Relaxed structures: P21/m HfSe3(101) on I-42m Cu2HgSiTe4(103)

3 cells of HfSe3(101) on 2 of Cu2HgSiTe4(103), with [010] along [3-1-1]; the film is strained by +4.1% and −0.1% in the plane and −1.1% along its normal. The learned potential PET-MAD placed the film on the substrate, for up to three pairs of terminations. DFT then relaxed up to 6 Å on each side of the interface, with the rest of the substrate held and the rest of the film rigid, and the same atoms of each slab alone.

The interface (28 Cu, 30 Hf, 14 Hg, 90 Se, 14 Si and 56 Te atoms), relaxed in r2SCAN+rVV10:
232
Lattice="3.0606 10.9123 0 -12.2426 0 0 0 0 60.48" pbc="T T F"
Te -4.259 9.787 7.864
Te 1.863 9.787 7.864
Te -10.2 5.284 8.339
Te -4.079 5.284 8.339
Cu -9.084 0.348 8.637
Cu -2.962 0.348 8.637
Hg -5.638 7.435 8.953
Hg 0.484 7.435 8.953
Te -11.047 1.51 9.46
Te -4.926 1.51 9.46
Cu -5.644 4.053 9.761
Cu 0.477 4.053 9.761
Si -9.141 10.211 10.006
Si -3.019 10.211 10.006
Te -7.815 8.099 10.597
Te -1.694 8.099 10.597
Cu -9.414 5.99 10.671
Cu -3.293 5.99 10.671
Te -7.612 4.17 11.282
Te -1.49 4.17 11.282
Hg -9.178 1.802 11.616
Hg -3.057 1.802 11.616
Te -4.458 10.469 12.111
Te 1.664 10.469 12.111
Cu -6.139 8.563 12.48
Cu -0.017 8.563 12.48
Te -4.723 6.445 12.757
Te 1.398 6.445 12.757
Si -6.121 4.408 13.324
Si 0 4.408 13.324
Te -10.84 2.365 13.91
Te -4.719 2.365 13.91
Cu -6.121 0.24 14.151
Cu 0 0.24 14.151
Te -7.523 9.243 14.529
Te -1.402 9.243 14.529
Hg -9.182 6.984 14.978
Hg -3.061 6.984 14.978
Te -7.523 4.725 15.426
Te -1.402 4.725 15.426
Cu -9.182 2.815 15.805
Cu -3.061 2.815 15.805
Te -7.78 0.69 16.045
Te -1.658 0.69 16.045
Si -6.121 9.559 16.631
Si 0 9.559 16.631
Te -4.719 7.516 17.218
Te 1.402 7.516 17.218
Cu -6.121 5.391 17.458
Cu 0 5.391 17.458
Te -10.584 3.481 17.837
Te -4.463 3.481 17.837
Hg -6.121 1.222 18.285
Hg 0 1.222 18.285
Te -7.523 9.876 18.733
Te -1.402 9.876 18.733
Cu -9.182 7.966 19.112
Cu -3.061 7.966 19.112
Te -7.78 5.84 19.353
Te -1.659 5.84 19.353
Si -9.182 3.797 19.939
Si -3.061 3.797 19.939
Te -7.78 1.754 20.526
Te -1.658 1.754 20.526
Cu -6.121 10.541 20.766
Cu 0 10.541 20.766
Te -4.463 8.631 21.145
Te 1.659 8.631 21.145
Hg -6.121 6.373 21.593
Hg 0 6.373 21.593
Te -10.584 4.114 22.041
Te -4.463 4.114 22.041
Cu -6.121 2.204 22.42
Cu 0 2.204 22.42
Te -10.84 0.079 22.66
Te -4.719 0.079 22.66
Si -9.182 8.948 23.247
Si -3.061 8.948 23.247
Te -7.78 6.905 23.834
Te -1.658 6.905 23.834
Cu -9.182 4.779 24.074
Cu -3.061 4.779 24.074
Te -7.523 2.87 24.453
Te -1.402 2.87 24.453
Hg -9.118 0.557 24.849
Hg -3.125 0.673 24.934
Te 1.585 9.299 25.288
Te -4.403 9.26 25.417
Cu -6.06 7.349 25.678
Cu -0.07 7.391 25.787
Te 1.37 5.262 25.922
Te -4.679 5.222 25.993
Si 0.037 3.182 26.512
Si -6.11 3.181 26.587
Te -10.796 1.146 27.05
Te -4.721 1.113 27.228
Cu -9.199 9.971 27.229
Te -7.651 7.997 27.557
Cu -3.161 9.978 27.591
Te -1.393 8.086 27.887
Hg -2.68 5.579 27.975
Hg -9.185 5.661 28.143
Cu -2.599 1.34 28.541
Cu -8.842 1.634 28.501
Te -1.156 3.394 28.724
Te -7.344 3.626 28.752
Te 1.798 10.301 29.399
Te -4.827 10.474 29.498
Si 0.479 8.215 29.658
Si -6.428 8.59 29.664
Te -5.14 6.455 30.032
Te 1.53 6.128 30.403
Se -0.836 8.756 31.644
Se -2.916 1.575 31.758
Se -1.819 5.113 31.769
Se -7.301 8.736 31.798
Se -3.927 7.75 32.02
Se -6.042 0.574 32.064
Se -5.033 4.061 32.125
Se -9.419 1.518 32.635
Se -8.418 5.168 32.785
Hf -5.13 10.026 32.988
Hf -6.063 6.458 33.128
Hf -6.992 2.749 33.231
Se -1.401 1.096 33.52
Se 0.606 8.422 33.494
Se -0.338 4.68 33.56
Hf -0.813 10.832 33.636
Hf -2.824 3.455 33.681
Hf -1.763 6.994 33.681
Se -2.85 9.312 34.615
Se -8.528 1.136 34.81
Se -4.886 2.086 34.849
Se -3.845 5.718 34.783
Se -6.232 8.441 34.823
Se -7.375 4.838 34.921
Se -11.995 0.549 36.089
Se -10.961 4.186 36.086
Se -9.945 7.826 36.084
Se -0.089 10.503 36.345
Se -2.108 3.224 36.377
Se -1.076 6.869 36.366
Se -6.596 0.633 37.442
Se -5.576 4.271 37.442
Se -4.556 7.908 37.442
Hf -4.189 1.862 37.476
Hf -3.168 5.5 37.476
Hf -2.148 9.137 37.476
Se -10.694 0.088 38.01
Hf 0.161 2.515 37.968
Se -9.673 3.725 38.01
Hf 1.181 6.152 37.968
Se -8.653 7.362 38.01
Hf 2.201 9.79 37.968
Se -1.899 1.134 39.085
Se -0.878 4.772 39.085
Se 0.142 8.409 39.085
Se -5.313 0.196 39.372
Se -4.293 3.833 39.372
Se -3.273 7.471 39.372
Se -7.933 3.208 40.429
Se -6.913 6.845 40.429
Se -5.893 10.483 40.429
Se -11.36 2.264 40.711
Se -10.34 5.902 40.711
Se -9.32 9.539 40.711
Hf -1.175 0.886 41.828
Se -2.563 3.294 41.794
Hf -0.155 4.523 41.828
Se -1.543 6.932 41.794
Hf 0.865 8.161 41.828
Se -0.522 10.569 41.794
Hf -9.068 1.538 42.32
Hf -8.048 5.176 42.32
Hf -7.028 8.813 42.32
Se -6.66 2.748 42.363
Se -5.64 6.386 42.363
Se -4.62 10.023 42.363
Se -11.128 0.158 43.437
Se -10.108 3.795 43.437
Se -9.088 7.433 43.437
Se -1.28 2.856 43.724
Se -0.259 6.494 43.724
Se 0.761 10.131 43.724
Se -4.92 2.231 44.781
Se -3.9 5.869 44.781
Se -2.88 9.506 44.781
Se -8.347 1.288 45.063
Se -7.327 4.925 45.063
Se -6.306 8.562 45.063
Se 0.45 2.317 46.147
Se 1.471 5.955 46.147
Se 2.491 9.592 46.147
Hf -9.384 3.546 46.181
Hf -8.364 7.184 46.181
Hf -7.344 10.821 46.181
Hf -6.055 0.562 46.673
Se -3.647 1.772 46.715
Hf -5.035 4.199 46.673
Se -2.627 5.409 46.715
Hf -4.014 7.836 46.673
Se -1.606 9.047 46.715
Se -7.094 2.825 47.809
Se -6.074 6.462 47.809
Se -5.053 10.1 47.809
Se -10.49 1.889 48.059
Se -9.47 5.527 48.059
Se -8.45 9.164 48.059
Se -1.796 1.27 49.172
Se -0.775 4.907 49.172
Se 0.245 8.545 49.172
Se -5.345 0.332 49.373
Se -4.324 3.97 49.373
Se -3.304 7.607 49.373
Hf -6.311 2.568 50.611
Hf -5.29 6.205 50.611
Hf -4.27 9.843 50.611
Se -8.733 1.292 50.652
Se -7.713 4.929 50.652
Se -6.692 8.566 50.652
Hf -2.188 3.343 50.928
Hf -1.168 6.981 50.928
Hf -0.147 10.618 50.928
Se -0.767 0.969 51.277
Se 0.254 4.607 51.277
Se 1.274 8.244 51.277
Se -4.024 1.91 52.194
Se -3.004 5.548 52.194
Se -1.984 9.185 52.194
Se -7.341 0.888 52.51
Se -6.321 4.526 52.51
Se -5.301 8.163 52.51

The strained slab of P21/m HfSe3(101) alone (30 Hf and 90 Se atoms), relaxed in r2SCAN+rVV10:
120
Lattice="3.0606 10.9123 0 -12.2426 0 0 0 0 34.56" pbc="T T F"
Se -2.79 1.614 6.866
Se -1.77 5.252 6.866
Se -0.75 8.889 6.866
Se -6.077 0.59 7.154
Se -5.057 4.227 7.154
Se -4.037 7.865 7.154
Se -9.335 1.52 8.048
Se -8.315 5.158 8.047
Se -7.295 8.795 8.048
Hf -6.899 2.79 8.427
Hf -5.879 6.428 8.427
Hf -4.859 10.065 8.427
Se -1.39 1.217 8.722
Se -0.37 4.854 8.722
Se 0.65 8.492 8.722
Hf -2.795 3.574 8.757
Hf -1.775 7.211 8.757
Hf -0.754 10.849 8.757
Se -4.779 2.172 9.99
Se -3.758 5.809 9.99
Se -2.738 9.447 9.99
Se -8.331 1.234 10.171
Se -7.311 4.872 10.171
Se -6.291 8.509 10.171
Se -11.866 0.633 11.29
Se -10.846 4.27 11.29
Se -9.825 7.908 11.29
Se -2.008 3.324 11.544
Se -0.987 6.961 11.543
Se 0.033 10.599 11.543
Se -6.472 0.722 12.646
Se -5.452 4.359 12.646
Se -4.432 7.997 12.646
Hf -4.065 1.951 12.68
Hf -3.044 5.588 12.68
Hf -2.024 9.226 12.68
Se -10.57 0.176 13.214
Hf 0.285 2.603 13.172
Se -9.55 3.814 13.214
Hf 1.305 6.241 13.172
Se -8.529 7.451 13.214
Hf 2.326 9.878 13.172
Se -1.775 1.223 14.289
Se -0.754 4.86 14.289
Se 0.266 8.498 14.289
Se -5.189 0.284 14.576
Se -4.169 3.922 14.576
Se -3.149 7.559 14.576
Se -7.809 3.296 15.633
Se -6.789 6.934 15.633
Se -5.769 10.571 15.633
Se -11.236 2.353 15.915
Se -10.216 5.99 15.915
Se -9.196 9.628 15.915
Hf -1.051 0.974 17.032
Se -2.439 3.383 16.998
Hf -0.031 4.612 17.032
Se -1.419 7.02 16.998
Hf 0.989 8.249 17.032
Se -0.398 10.658 16.998
Hf -8.944 1.627 17.524
Hf -7.924 5.264 17.524
Hf -6.904 8.902 17.524
Se -6.536 2.837 17.567
Se -5.516 6.474 17.567
Se -4.496 10.112 17.567
Se -11.004 0.246 18.641
Se -9.984 3.884 18.641
Se -8.964 7.521 18.641
Se -1.156 2.945 18.928
Se -0.135 6.582 18.928
Se 0.885 10.22 18.928
Se -4.796 2.32 19.985
Se -3.776 5.957 19.985
Se -2.756 9.595 19.985
Se -8.223 1.376 20.267
Se -7.203 5.013 20.267
Se -6.182 8.651 20.267
Se 0.574 2.406 21.351
Hf -9.26 3.635 21.385
Se 1.595 6.043 21.351
Hf -8.24 7.272 21.385
Se 2.615 9.681 21.351
Hf -7.22 10.91 21.385
Hf -5.931 0.65 21.877
Se -3.523 1.86 21.919
Hf -4.911 4.287 21.877
Se -2.503 5.498 21.919
Hf -3.89 7.925 21.877
Se -1.482 9.135 21.919
Se -6.97 2.913 23.013
Se -5.95 6.551 23.013
Se -4.929 10.188 23.013
Se -10.366 1.978 23.263
Se -9.346 5.615 23.263
Se -8.326 9.253 23.263
Se -1.672 1.359 24.376
Se -0.651 4.996 24.376
Se 0.369 8.633 24.376
Se -5.221 0.421 24.577
Se -4.2 4.058 24.577
Se -3.18 7.696 24.577
Hf -6.187 2.656 25.815
Hf -5.167 6.294 25.815
Hf -4.146 9.931 25.815
Se -8.609 1.38 25.856
Se -7.589 5.018 25.856
Se -6.568 8.655 25.856
Hf -2.064 3.432 26.132
Hf -1.044 7.069 26.132
Hf -0.023 10.707 26.132
Se -0.643 1.058 26.481
Se 0.378 4.695 26.481
Se 1.398 8.333 26.481
Se -3.9 1.999 27.398
Se -2.88 5.636 27.398
Se -1.86 9.274 27.398
Se -7.217 0.977 27.714
Se -6.197 4.614 27.714
Se -5.176 8.252 27.714

The interface (28 Cu, 30 Hf, 14 Hg, 90 Se, 14 Si and 56 Te atoms), relaxed in r2SCAN+rVV10:
232
Lattice="3.0606 10.9123 0 -12.2426 0 0 0 0 60.48" pbc="T T F"
Te -10.937 1.284 7.571
Te -4.816 1.284 7.571
Te -7.656 8.102 8.387
Te -1.535 8.102 8.387
Si -8.743 10.261 8.708
Si -2.622 10.261 8.708
Te -7.324 4.153 9.208
Te -1.202 4.153 9.208
Hg -9.132 2.075 9.613
Hg -3.011 2.075 9.613
Cu -8.75 6.19 9.599
Cu -2.628 6.19 9.599
Te -4.565 10.506 10.214
Te 1.556 10.506 10.214
Cu -6.252 8.555 10.5
Cu -0.131 8.555 10.5
Te -4.769 6.487 10.849
Te 1.352 6.487 10.849
Si -6.108 4.392 11.397
Si 0.013 4.392 11.397
Te -10.809 2.368 11.951
Te -4.687 2.368 11.951
Cu -6.134 0.267 12.199
Cu -0.013 0.267 12.199
Te -7.548 9.257 12.609
Te -1.427 9.257 12.609
Hg -9.182 6.984 13.046
Hg -3.061 6.984 13.046
Te -7.523 4.725 13.494
Te -1.402 4.725 13.494
Cu -9.182 2.815 13.873
Cu -3.061 2.815 13.873
Te -7.78 0.69 14.113
Te -1.658 0.69 14.113
Si -6.121 9.559 14.7
Si 0 9.559 14.7
Te -4.719 7.516 15.286
Te 1.402 7.516 15.286
Cu -6.121 5.391 15.526
Cu 0 5.391 15.526
Te -10.584 3.481 15.905
Te -4.463 3.481 15.905
Hg -6.121 1.222 16.353
Hg 0 1.222 16.353
Te -7.523 9.876 16.802
Te -1.402 9.876 16.802
Cu -9.182 7.966 17.18
Cu -3.061 7.966 17.18
Te -7.78 5.84 17.421
Te -1.659 5.84 17.421
Si -9.182 3.797 18.007
Si -3.061 3.797 18.007
Te -7.78 1.754 18.594
Te -1.658 1.754 18.594
Cu -6.121 10.541 18.834
Cu 0 10.541 18.834
Te -4.463 8.631 19.213
Te 1.659 8.631 19.213
Hg -6.121 6.373 19.661
Hg 0 6.373 19.661
Te -10.584 4.114 20.109
Te -4.463 4.114 20.109
Cu -6.121 2.204 20.488
Cu 0 2.204 20.488
Te -10.84 0.079 20.728
Te -4.719 0.079 20.728
Si -9.182 8.948 21.315
Si -3.061 8.948 21.315
Te -7.78 6.905 21.902
Te -1.658 6.905 21.902
Cu -9.182 4.779 22.142
Cu -3.061 4.779 22.142
Te -7.523 2.87 22.521
Te -1.402 2.87 22.521
Hg -9.182 0.611 22.969
Hg -3.061 0.611 22.969
Te -4.463 9.264 23.417
Te 1.659 9.264 23.417
Cu -6.121 7.355 23.796
Cu 0 7.355 23.796
Te -4.719 5.229 24.036
Te 1.402 5.229 24.036
Si -6.121 3.186 24.623
Si 0 3.186 24.623
Te -4.731 1.121 25.176
Te -10.803 1.174 25.218
Cu -9.125 9.938 25.411
Cu -3.131 9.946 25.504
Te -1.444 8.016 25.774
Te -7.515 7.993 25.871
Hg -9.147 5.718 26.268
Hg -3.092 5.746 26.33
Te -7.546 3.43 26.735
Te -1.414 3.467 26.724
Cu -3.125 1.57 27.109
Cu -9.398 1.657 27.33
Te -4.908 10.363 27.345
Te 1.454 10.392 27.281
Si 0.115 8.26 27.756
Si -6.223 8.262 28.072
Cu -5.61 3.884 28.251
Cu 0.485 3.854 28.321
Te 1.427 6.221 28.507
Te -4.758 6.229 28.62
Hg -5.83 0.292 28.819
Hg -11.924 0.152 29.205
Te -4.109 2.254 29.344
Te -10.33 2.301 29.61
Te -1.272 8.813 29.736
Cu -3.102 7.186 30.188
Cu -9.812 7.727 30.286
Te -7.499 8.679 30.255
Se 0.667 8.261 31.883
Se -1.561 1.017 31.973
Se -0.515 4.65 32.02
Se -1.777 10.885 32.445
Se -3.808 3.666 32.463
Se -2.768 7.224 32.511
Se -6.04 8.198 33.241
Se -8.093 0.938 33.276
Se -7.089 4.545 33.314
Hf -5.652 2.194 33.677
Hf -4.689 5.816 33.726
Hf -3.654 9.493 33.708
Se -0.107 0.597 33.808
Se 0.94 4.199 33.827
Hf -1.513 2.962 33.928
Hf -0.417 6.567 33.943
Hf 0.56 10.215 33.912
Se 1.94 7.874 34.035
Se -3.479 1.536 35.166
Se -2.446 5.197 35.182
Se -1.436 8.815 35.151
Se -7.089 0.645 35.419
Se -6.071 4.251 35.446
Se -5.027 7.907 35.431
Se -8.542 7.285 36.44
Se -10.579 0.007 36.461
Se -9.558 3.641 36.463
Se -0.704 2.693 36.701
Se 0.315 6.321 36.717
Se 1.332 9.984 36.711
Se -5.171 0.094 37.815
Hf -2.763 1.323 37.849
Se -4.15 3.731 37.815
Hf -1.743 4.96 37.849
Se -3.13 7.369 37.815
Hf -0.722 8.598 37.849
Hf -10.656 1.975 38.341
Hf -9.635 5.613 38.341
Hf -8.615 9.25 38.341
Se -8.248 3.186 38.383
Se -7.227 6.823 38.383
Se -6.207 10.46 38.383
Se -0.473 0.595 39.458
Se 0.547 4.232 39.458
Se 1.568 7.87 39.458
Se -2.867 3.294 39.745
Se -1.847 6.931 39.745
Se -0.827 10.569 39.745
Se -6.507 2.668 40.802
Se -5.487 6.306 40.802
Se -4.467 9.943 40.802
Se -9.934 1.725 41.084
Se -8.914 5.362 41.084
Se -7.894 9 41.084
Hf -11.992 0.346 42.201
Se -1.137 2.755 42.167
Hf -10.972 3.984 42.201
Se -0.117 6.392 42.167
Hf -9.952 7.621 42.201
Se 0.903 10.03 42.167
Hf -7.642 0.999 42.693
Se -5.234 2.209 42.736
Hf -6.622 4.636 42.693
Se -4.214 5.846 42.736
Hf -5.602 8.274 42.693
Se -3.194 9.484 42.736
Se -8.682 3.256 43.81
Se -7.662 6.893 43.81
Se -6.641 10.53 43.81
Se 0.146 2.317 44.097
Se 1.167 5.954 44.097
Se 2.187 9.592 44.097
Se -3.494 1.692 45.154
Se -2.474 5.329 45.154
Se -1.454 8.967 45.154
Se -6.921 0.748 45.436
Se -5.901 4.386 45.436
Se -4.88 8.023 45.436
Se -10.366 1.778 46.52
Se -9.346 5.415 46.52
Se -8.326 9.053 46.52
Hf -7.958 3.007 46.554
Hf -6.938 6.644 46.554
Hf -5.918 10.282 46.554
Hf -4.629 0.022 47.046
Hf -3.609 3.66 47.046
Hf -2.588 7.297 47.046
Se -2.221 1.232 47.088
Se -1.201 4.87 47.088
Se -0.18 8.507 47.088
Se -5.668 2.285 48.182
Se -4.648 5.923 48.182
Se -3.627 9.56 48.182
Se -9.064 1.35 48.432
Se -8.044 4.987 48.432
Se -7.024 8.625 48.432
Se -0.37 0.731 49.545
Se 0.651 4.368 49.545
Se 1.671 8.005 49.545
Se -2.898 3.43 49.746
Se -1.878 7.068 49.746
Se -0.858 10.705 49.746
Se -7.307 0.752 51.025
Hf -4.885 2.029 50.984
Se -6.287 4.389 51.025
Hf -3.864 5.666 50.984
Se -5.267 8.027 51.025
Hf -2.844 9.303 50.984
Hf -0.762 2.804 51.301
Hf 0.258 6.441 51.301
Hf 1.278 10.079 51.301
Se -11.583 0.43 51.65
Se -10.563 4.067 51.65
Se -9.543 7.705 51.65
Se -2.598 1.371 52.567
Se -1.578 5.008 52.567
Se -0.558 8.646 52.567
Se -5.915 0.349 52.883
Se -4.895 3.986 52.883
Se -3.875 7.624 52.883

The interface (28 Cu, 30 Hf, 14 Hg, 90 Se, 14 Si and 56 Te atoms), relaxed in r2SCAN+rVV10:
232
Lattice="3.0606 10.9123 0 -12.2426 0 0 0 0 64" pbc="T T F"
Te -4.259 9.787 7.724
Te 1.863 9.787 7.724
Te -10.2 5.284 8.199
Te -4.079 5.284 8.199
Cu -9.084 0.348 8.497
Cu -2.962 0.348 8.497
Hg -5.638 7.435 8.813
Hg 0.484 7.435 8.813
Te -11.047 1.51 9.32
Te -4.926 1.51 9.32
Cu -5.644 4.053 9.621
Cu 0.477 4.053 9.621
Si -9.141 10.211 9.867
Si -3.019 10.211 9.867
Cu -9.414 5.99 10.531
Cu -3.293 5.99 10.531
Te -7.815 8.099 10.457
Te -1.694 8.099 10.457
Te -7.612 4.17 11.143
Te -1.49 4.17 11.143
Hg -9.178 1.802 11.476
Hg -3.057 1.802 11.476
Te -4.458 10.469 11.971
Te 1.664 10.469 11.971
Cu -6.139 8.563 12.341
Cu -0.017 8.563 12.341
Te -4.723 6.445 12.617
Te 1.398 6.445 12.617
Si -6.121 4.408 13.184
Si 0 4.408 13.184
Te -10.84 2.365 13.771
Te -4.719 2.365 13.771
Cu -6.121 0.24 14.011
Cu 0 0.24 14.011
Te -7.523 9.243 14.39
Te -1.402 9.243 14.39
Hg -9.182 6.984 14.838
Hg -3.061 6.984 14.838
Te -7.523 4.725 15.286
Te -1.402 4.725 15.286
Cu -9.182 2.815 15.665
Cu -3.061 2.815 15.665
Te -7.78 0.69 15.905
Te -1.658 0.69 15.905
Si -6.121 9.559 16.492
Si 0 9.559 16.492
Te -4.719 7.516 17.078
Te 1.402 7.516 17.078
Cu -6.121 5.391 17.319
Cu 0 5.391 17.319
Te -10.584 3.481 17.698
Te -4.463 3.481 17.698
Hg -6.121 1.222 18.146
Hg 0 1.222 18.146
Te -7.523 9.876 18.594
Te -1.402 9.876 18.594
Cu -9.182 7.966 18.973
Cu -3.061 7.966 18.973
Te -7.78 5.84 19.213
Te -1.659 5.84 19.213
Si -9.182 3.797 19.799
Si -3.061 3.797 19.799
Te -7.78 1.754 20.386
Te -1.658 1.754 20.386
Cu -6.121 10.541 20.627
Cu 0 10.541 20.627
Te -4.463 8.631 21.005
Te 1.659 8.631 21.005
Hg -6.121 6.373 21.453
Hg 0 6.373 21.453
Te -10.584 4.114 21.902
Te -4.463 4.114 21.902
Cu -6.121 2.204 22.28
Cu 0 2.204 22.28
Te -10.84 0.079 22.521
Te -4.719 0.079 22.521
Si -9.182 8.948 23.107
Si -3.061 8.948 23.107
Te -7.78 6.905 23.694
Te -1.658 6.905 23.694
Cu -9.182 4.779 23.934
Cu -3.061 4.779 23.934
Te -7.523 2.87 24.313
Te -1.402 2.87 24.313
Hg -9.176 0.619 24.773
Hg -3.146 0.701 24.82
Te 1.56 9.291 25.136
Te -4.434 9.286 25.231
Cu 0.005 7.317 25.595
Cu -6.119 7.369 25.587
Te -4.7 5.239 25.837
Te 1.435 5.222 25.863
Si -6.125 3.212 26.445
Si -0.036 3.223 26.434
Te -10.901 1.131 26.943
Te -4.689 1.16 27.107
Cu -9.336 9.998 27.159
Cu -3.039 9.936 27.337
Te -7.773 8.011 27.444
Te -1.329 8.035 27.625
Hg -2.928 5.757 28.128
Cu -8.778 1.422 28.196
Hg -9.319 5.57 28.325
Te -7.432 3.495 28.574
Te -1.302 3.497 28.583
Cu -2.834 1.455 28.869
Si -5.802 8.31 28.877
Te 1.678 10.319 29.341
Te -4.628 10.396 29.326
Si 0.216 8.297 29.686
Te -5.079 6.299 29.926
Te 1.41 6.285 30.494
Se -1.374 8.768 31.296
Se -3.28 1.445 31.367
Se -2.135 5.077 31.52
Se -4.986 1.991 32.996
Se -3.901 5.525 33.068
Hf -0.701 10.469 33.39
Hf -2.533 3.189 33.5
Hf -1.603 6.962 33.464
Se -3.108 9.236 33.521
Se -1.577 0.896 34.344
Se 0.511 8.272 34.32
Se -0.5 4.639 34.414
Se -6.699 2.452 35.646
Se -5.679 6.08 35.648
Se -4.65 9.712 35.583
Se -3.386 3.445 36.019
Se -2.367 7.068 36.044
Se -1.346 10.742 36.02
Se 0.107 2.447 37.028
Se 1.125 6.111 37.025
Se 2.138 9.73 37.023
Hf -2.305 1.168 37.08
Hf -1.272 4.806 37.093
Hf -0.273 8.457 37.077
Hf -6.703 0.463 37.533
Se -8.079 2.851 37.52
Se -7.061 6.486 37.514
Hf -4.648 7.796 37.538
Hf -5.652 4.121 37.563
Se -6.027 10.124 37.698
Se -4.611 1.867 38.681
Se -3.591 5.505 38.681
Se -2.571 9.142 38.681
Se -1.197 2.806 38.969
Se -0.177 6.443 38.969
Se 0.844 10.081 38.969
Se -9.799 3.431 40.025
Se -8.779 7.069 40.025
Se -7.759 10.706 40.025
Se -7.393 0.737 40.307
Se -6.372 4.375 40.307
Se -5.352 8.012 40.307
Hf -5.335 2.116 41.425
Se -2.927 3.345 41.391
Hf -4.314 5.753 41.425
Se -1.907 6.982 41.391
Hf -3.294 9.391 41.425
Se -0.886 10.62 41.391
Hf -9.684 1.463 41.917
Hf -8.664 5.101 41.917
Hf -7.644 8.738 41.917
Se -12.092 0.253 41.959
Se -11.072 3.891 41.959
Se -10.052 7.528 41.959
Se -7.625 2.844 43.034
Se -6.604 6.481 43.034
Se -5.584 10.119 43.034
Se -5.231 0.145 43.321
Se -4.21 3.783 43.321
Se -3.19 7.42 43.321
Se -1.59 0.77 44.378
Se -0.57 4.408 44.378
Se 0.45 8.045 44.378
Se -10.406 1.714 44.66
Se -9.386 5.351 44.66
Se -8.365 8.989 44.66
Se -6.96 0.684 45.743
Se -5.94 4.322 45.743
Se -4.92 7.959 45.743
Hf -8.348 3.092 45.777
Hf -7.328 6.73 45.777
Hf -6.308 10.367 45.777
Se -2.863 1.23 46.312
Hf -0.455 2.44 46.269
Se -1.843 4.867 46.312
Hf 0.565 6.077 46.269
Se -0.823 8.505 46.312
Hf 1.585 9.715 46.269
Se -11.658 0.183 47.386
Se -10.638 3.821 47.386
Se -9.618 7.458 47.386
Se -8.244 1.122 47.673
Se -7.224 4.759 47.673
Se -6.203 8.397 47.673
Se -4.603 1.747 48.73
Se -3.583 5.384 48.73
Se -2.563 9.022 48.73
Se -1.177 2.691 49.012
Se -0.156 6.328 49.012
Se 0.864 9.966 49.012
Hf -0.148 0.437 50.138
Hf 0.873 4.074 50.138
Hf 1.893 7.712 50.138
Se -9.961 1.713 50.196
Se -8.941 5.35 50.196
Se -7.921 8.988 50.196
Se -5.925 2.115 50.644
Hf -3.514 3.389 50.616
Se -4.905 5.752 50.644
Hf -2.494 7.027 50.616
Se -3.885 9.39 50.644
Hf -1.474 10.664 50.616
Se -2.433 1.115 51.694
Se -1.413 4.752 51.694
Se -0.393 8.39 51.694
Se -11.351 2.115 52.047
Se -10.33 5.753 52.047
Se -9.31 9.39 52.047
Se -4.318 3.605 53.323
Se -3.298 7.243 53.323
Se -2.278 10.88 53.323
Hf -3.263 1.346 54.26
Hf -2.242 4.984 54.26
Hf -1.222 8.621 54.26
Se -0.872 2.64 54.685
Se 0.149 6.278 54.685
Se 1.169 9.915 54.685
Se -2.562 3.106 56.276
Se -1.542 6.744 56.276
Se -0.522 10.381 56.276
